Relaxed point defects in GaAlCu2O4 (C2/c)

Each is one defect in a periodic cell, named by the atoms that it adds and removes. Nearby atoms may have rearranged, and its site needn't be the most stable one. Unless it was free, the lattice is the bulk crystal's, which may come from another functional.

N in place of one O atom (Al24Cu48Ga24NO95, charge -1), relaxed in r2SCAN:
192
Lattice="-11.8461 5.8192 -0.0171 -8.7788 -2.9096 9.6342 8.9903 5.8192 9.6598" pbc="T T T"
O -5.101 2.131 0.712
O -11.004 4.996 0.667
Cu -3.314 2.196 1.225
Ga -6.282 3.648 1.2
Cu -9.238 5.073 1.218
Ga -0.29 0.734 1.283
O -1.555 2.271 1.753
O -7.458 5.138 1.759
O -5.817 0.678 3.049
O -11.725 3.533 3.026
N 0.164 0.768 3.144
O -5.803 3.684 3.123
Cu -4.042 0.729 3.601
Ga -6.992 2.173 3.609
Al -1.033 2.174 3.614
Cu -9.954 3.627 3.564
Cu -4.017 3.632 3.638
Ga -12.822 5.122 3.596
Al -6.988 5.104 3.61
Cu -9.94 6.539 3.628
O -2.285 0.788 4.131
O -8.172 3.686 4.094
O -2.244 3.596 4.182
O -8.149 6.495 4.175
O -6.531 -0.68 5.459
O -6.528 2.129 5.533
O -12.452 2.221 5.455
O -0.617 2.248 5.503
O -6.521 5.134 5.465
O -0.601 5.051 5.548
O -6.521 7.954 5.538
O -12.459 5.028 5.575
Cu -4.756 -0.731 6.002
Al -7.712 0.712 6.02
Ga -1.792 0.738 6.019
Cu -10.676 2.183 5.986
Cu 1.169 2.172 6.001
Al -13.634 3.626 6.005
Ga -7.71 3.647 6.018
Al -1.787 3.621 6.03
Ga 4.135 3.646 6.037
Cu -10.67 5.097 6.05
Cu -4.747 5.082 6
Al -7.705 6.53 6.018
Ga -1.783 6.555 6.026
Cu -4.741 8.001 6.05
Cu -4.747 2.18 6.054
Cu 1.181 5.09 6.057
O -8.893 2.134 6.5
O -14.827 5.036 6.51
O -2.969 5.043 6.517
O -8.89 7.95 6.504
O -2.978 2.237 6.603
O -8.886 5.141 6.576
O 2.958 5.142 6.598
O -2.965 8.044 6.58
O -7.239 -2.131 7.938
O -7.242 0.684 7.862
O -13.167 0.776 7.935
O -13.17 3.581 7.869
O -1.32 3.591 7.891
O -7.24 3.689 7.943
O -7.24 6.499 7.872
O -1.325 0.778 7.96
O 4.604 3.688 7.962
O -1.314 6.594 7.951
Al -8.427 -0.713 8.439
Cu -11.383 0.735 8.448
Cu -5.469 0.723 8.412
Al -14.35 2.197 8.419
Ga -8.424 2.173 8.428
Al -2.504 2.194 8.44
Cu -17.309 3.64 8.449
Cu -11.39 3.638 8.394
Cu 0.46 3.634 8.415
Ga -14.347 5.079 8.419
Al -8.424 5.108 8.426
Ga -2.498 5.077 8.44
Al 3.427 5.109 8.449
Cu -11.385 6.548 8.444
Cu -5.464 6.541 8.409
Ga -8.424 7.991 8.425
Al -2.5 8.012 8.435
Cu -5.459 3.634 8.462
Cu 0.467 6.549 8.468
Cu -5.459 9.453 8.458
O -3.687 0.776 8.932
O -9.608 3.695 8.91
O 2.242 3.689 8.934
O -3.682 6.584 8.919
O -9.608 0.694 8.976
O -15.531 3.586 8.984
O -3.684 3.586 9.004
O -9.606 6.502 8.986
O 2.244 6.498 9.006
O -3.684 9.388 8.98
O -7.942 -0.641 10.254
O -7.958 2.148 10.347
O -13.88 2.227 10.27
O -2.035 2.227 10.295
O -13.877 5.04 10.346
O -7.957 5.146 10.278
O 3.89 5.141 10.3
O -2.036 8.028 10.28
O -2.032 5.034 10.367
O -7.957 7.953 10.351
Cu -6.18 -0.715 10.823
Al -9.145 0.715 10.84
Cu -12.103 2.184 10.804
Cu -0.256 2.179 10.827
Al -15.059 3.619 10.832
Ga -9.141 3.652 10.838
Cu -6.181 5.085 10.819
Cu 5.674 5.075 10.831
Al -9.138 6.535 10.837
Ga -3.217 6.551 10.85
Cu -0.261 7.998 10.828
Al -3.221 9.434 10.845
Ga -3.217 0.733 10.851
Cu -6.177 2.179 10.871
Al -3.216 3.617 10.852
Ga 2.713 3.65 10.859
Cu -12.095 5.093 10.857
Cu -0.25 5.09 10.881
Al 2.711 6.532 10.859
Cu -6.174 7.996 10.866
O -10.325 2.156 11.319
O -16.239 5.038 11.322
O -4.4 5.031 11.337
O 1.526 7.949 11.344
O -10.319 7.955 11.328
O -4.406 10.818 11.308
O -4.398 2.227 11.412
O -10.32 5.15 11.399
O 1.528 5.139 11.417
O -4.401 8.023 11.402
O -8.67 0.723 12.687
O -14.584 3.587 12.681
O -2.747 3.583 12.704
O -8.67 6.503 12.689
O -2.743 0.777 12.776
O -8.667 3.7 12.764
O 3.187 3.689 12.784
O -2.748 6.58 12.776
Cu -6.894 0.723 13.225
Ga -9.852 2.171 13.249
Cu -12.81 3.634 13.219
Cu -0.97 3.636 13.241
Ga -15.772 5.077 13.244
Cu -6.893 6.55 13.228
Al -3.929 2.192 13.263
Cu -6.886 3.636 13.282
Al -9.849 5.109 13.25
Ga -3.928 5.08 13.262
Al 1.997 5.106 13.269
Cu -12.806 6.549 13.273
Cu -0.965 6.549 13.291
Ga -9.845 7.995 13.252
Al -3.929 8.02 13.257
Cu -6.863 9.478 13.274
O -5.108 0.776 13.749
O -11.033 3.693 13.737
O -5.114 6.594 13.746
O -5.108 3.586 13.823
O 0.813 3.687 13.755
O -11.029 6.502 13.811
O 0.813 6.497 13.827
O -5.086 9.425 13.814
O -3.461 2.23 15.114
O -9.382 5.144 15.101
O -3.461 5.039 15.187
O -9.384 7.953 15.174
Cu -7.606 5.09 15.641
Cu -1.685 2.18 15.656
Al -4.638 3.621 15.676
Ga 1.278 3.649 15.685
Cu -1.681 5.092 15.706
Al -10.564 6.532 15.665
Ga -4.643 6.56 15.669
Cu -7.602 8.007 15.688
O -11.75 7.95 16.147
O -5.823 5.039 16.159
O 0.095 5.14 16.239
O -5.829 8.048 16.228
O -4.164 3.589 17.528
O -10.096 6.492 17.505
Cu -2.385 3.64 18.092
Ga -5.35 5.08 18.083
Cu -8.324 6.547 18.054
Ga -11.285 7.992 18.082
O -0.601 3.688 18.605
O -6.539 6.594 18.567
